Relaxed surfaces of MnSnNi2 (Fm-3m)

Miller indices refer to the conventional cell with roughly a = 6.0 Å. A slab's termination, or an adsorbate's site, needn't be the most stable one. Unless it was free, the lattice is the bulk crystal's, which may come from another functional.

A (110) slab (4 Mn, 8 Ni and 4 Sn atoms, net moment 19.2 μB), relaxed in r2SCAN:
16
Lattice="4.2564 0 0 0 6.0194 0 0 0 20.6645" pbc="T T F"
Sn 0 3.01 6.869
Mn 0 0 7.13
Ni 2.128 1.64 7.34
Ni 2.128 4.38 7.34
Ni 0 1.585 9.185
Ni 0 4.434 9.185
Sn 2.128 0 9.268
Mn 2.128 3.01 9.39
Mn 0 0 11.275
Sn 0 3.01 11.397
Ni 2.128 1.425 11.479
Ni 2.128 4.595 11.479
Ni 0 1.37 13.324
Ni 0 4.649 13.324
Mn 2.128 3.01 13.534
Sn 2.128 0 13.796

A (110) slab with H added as an adsorbate (1 H, 8 Mn, 16 Ni and 8 Sn atoms, net moment 38.8 μB), relaxed in r2SCAN with the first 16 atoms held:
33
Lattice="4.2564 6.0194 0 -4.2564 6.0194 0 0 0 20.6645" pbc="T T F"
Sn 0 3.01 5.619
Sn 0 9.029 5.619
Mn 0 0 5.88
Mn 0 6.019 5.88
Ni -2.128 4.38 6.09
Ni 2.128 4.38 6.09
Ni -2.128 7.659 6.09
Ni 2.128 7.659 6.09
Ni 0 1.585 7.935
Ni 0 4.434 7.935
Ni 0 7.604 7.935
Ni 0 10.454 7.935
Sn -2.128 6.019 8.018
Sn 2.128 6.019 8.018
Mn -2.128 3.01 8.14
Mn 2.128 3.01 8.14
Mn -0.002 0.035 10.058
Sn 0 3.01 10.086
Mn -0.002 5.984 10.058
Ni -2.141 4.576 10.224
Ni 2.136 4.579 10.224
Ni -2.12 7.46 10.224
Ni 2.116 7.463 10.224
Sn -0.002 9.029 10.161
Ni -0.006 1.521 12.141
Ni -0.006 4.498 12.141
Ni -0.005 7.363 12.075
Ni -0.005 10.696 12.075
Mn -2.085 9.029 12.321
Mn 2.077 9.029 12.324
Sn -2.134 6.02 12.507
Sn 2.123 6.019 12.507
H -0.034 3.01 12.972

A (110) slab with CH3 added as an adsorbate (1 C, 3 H, 8 Mn, 16 Ni and 8 Sn atoms, net moment 38.6 μB), relaxed in r2SCAN with the first 16 atoms held:
36
Lattice="4.2564 6.0194 0 -4.2564 6.0194 0 0 0 20.6645" pbc="T T F"
Sn 0 3.01 5.619
Sn 0 9.029 5.619
Mn 0 0 5.88
Mn 0 6.019 5.88
Ni -2.128 4.38 6.09
Ni 2.128 4.38 6.09
Ni -2.128 7.659 6.09
Ni 2.128 7.659 6.09
Ni 0 1.585 7.935
Ni 0 4.434 7.935
Ni 0 7.604 7.935
Ni 0 10.454 7.935
Sn -2.128 6.019 8.018
Sn 2.128 6.019 8.018
Mn -2.128 3.01 8.14
Mn 2.128 3.01 8.14
Mn -0.024 0.057 10.08
Sn -0.025 3.01 10.115
Mn -0.024 5.963 10.08
Sn -0.011 9.029 10.14
Ni -2.17 4.581 10.215
Ni 2.115 4.572 10.209
Ni -2.141 7.467 10.209
Ni 2.086 7.458 10.215
Ni -0.04 7.376 12.07
Ni -0.041 10.682 12.07
Ni -0.057 1.569 12.204
Ni -0.058 4.451 12.203
Mn -2.051 9.029 12.262
Mn 2.01 9.029 12.301
Sn -2.184 6.042 12.464
Sn 2.073 5.997 12.464
C -0.512 3.01 13.793
H 0.036 2.136 14.189
H 0.037 3.884 14.19
H -1.466 3.011 14.351

A (110) slab with CH3 added as an adsorbate (1 C, 3 H, 8 Mn, 16 Ni and 8 Sn atoms, net moment 38.7 μB), relaxed in r2SCAN with the first 16 atoms held:
36
Lattice="4.2564 6.0194 0 -4.2564 6.0194 0 0 0 20.6645" pbc="T T F"
Sn 0 3.01 5.619
Sn 0 9.029 5.619
Mn 0 0 5.88
Mn 0 6.019 5.88
Ni -2.128 4.38 6.09
Ni 2.128 4.38 6.09
Ni -2.128 7.659 6.09
Ni 2.128 7.659 6.09
Ni 0 1.585 7.935
Ni 0 4.434 7.935
Ni 0 7.604 7.935
Ni 0 10.454 7.935
Sn -2.128 6.019 8.018
Sn 2.128 6.019 8.018
Mn -2.128 3.01 8.14
Mn 2.128 3.01 8.14
Mn 0 6.023 10.009
Mn 0 0.023 10.091
Sn 0 2.995 10.125
Sn 0 9.02 10.141
Ni -2.131 4.568 10.214
Ni 2.131 4.568 10.214
Ni -2.132 7.459 10.227
Ni 2.132 7.459 10.227
Ni 0 4.68 12.009
Ni 0 7.392 12.082
Ni 0 10.601 12.091
Ni 0 1.561 12.25
Mn -2.12 9.03 12.322
Mn 2.12 9.03 12.322
Sn -2.157 6.012 12.473
Sn 2.157 6.012 12.473
C 0 2.528 14.016
H -0.859 3.147 14.324
H 0.859 3.147 14.324
H 0 1.658 14.676

A (110) slab with CH3 added as an adsorbate (1 C, 3 H, 8 Mn, 16 Ni and 8 Sn atoms, net moment 38.6 μB), relaxed in r2SCAN with the first 16 atoms held:
36
Lattice="4.2564 6.0194 0 -4.2564 6.0194 0 0 0 20.6645" pbc="T T F"
Sn 0 3.01 5.619
Sn 0 9.029 5.619
Mn 0 0 5.88
Mn 0 6.019 5.88
Ni -2.128 4.38 6.09
Ni 2.128 4.38 6.09
Ni -2.128 7.659 6.09
Ni 2.128 7.659 6.09
Ni 0 1.585 7.935
Ni 0 4.434 7.935
Ni 0 7.604 7.935
Ni 0 10.454 7.935
Sn -2.128 6.019 8.018
Sn 2.128 6.019 8.018
Mn -2.128 3.01 8.14
Mn 2.128 3.01 8.14
Mn -0.006 6.021 10.023
Mn 4.25 6.018 10.023
Sn 0.02 3.01 10.16
Ni -2.133 4.568 10.19
Ni 2.12 4.585 10.234
Ni -2.136 7.454 10.234
Ni 2.123 7.471 10.19
Sn -0.028 9.029 10.155
Ni -0.008 1.361 12.071
Ni -0.008 4.658 12.071
Ni -0.034 7.383 12.069
Ni -0.034 10.675 12.069
Mn 2.117 9.029 12.256
Sn -2.151 5.983 12.491
Sn 2.105 6.055 12.491
Mn -2.118 9.029 12.466
C -1.951 9.029 14.503
H 1.28 3.01 14.882
H -1.429 8.141 14.858
H -1.429 9.917 14.858

A (110) slab (8 Mn, 16 Ni and 8 Sn atoms, net moment 39.3 μB), relaxed in r2SCAN with the first 16 atoms held:
32
Lattice="4.2564 6.0194 0 -4.2564 6.0194 0 0 0 20.6645" pbc="T T F"
Sn 0 3.01 5.619
Sn 0 9.029 5.619
Mn 0 0 5.88
Mn 0 6.019 5.88
Ni -2.128 4.38 6.09
Ni 2.128 4.38 6.09
Ni -2.128 7.659 6.09
Ni 2.128 7.659 6.09
Ni 0 1.585 7.935
Ni 0 4.434 7.935
Ni 0 7.604 7.935
Ni 0 10.454 7.935
Sn -2.128 6.019 8.018
Sn 2.128 6.019 8.018
Mn -2.128 3.01 8.14
Mn 2.128 3.01 8.14
Mn -0.005 6.016 10.028
Mn 4.252 6.023 10.028
Sn -0.005 3.01 10.147
Sn -0.003 9.029 10.147
Ni -2.136 4.594 10.217
Ni 2.127 4.592 10.217
Ni -2.13 7.447 10.217
Ni 2.12 7.445 10.217
Ni -0.006 1.378 12.078
Ni -0.006 4.642 12.078
Ni -0.007 7.396 12.076
Ni -0.007 10.663 12.076
Mn -2.128 3.01 12.284
Mn 2.123 3.01 12.286
Sn -2.135 6.02 12.549
Sn 2.121 6.02 12.549
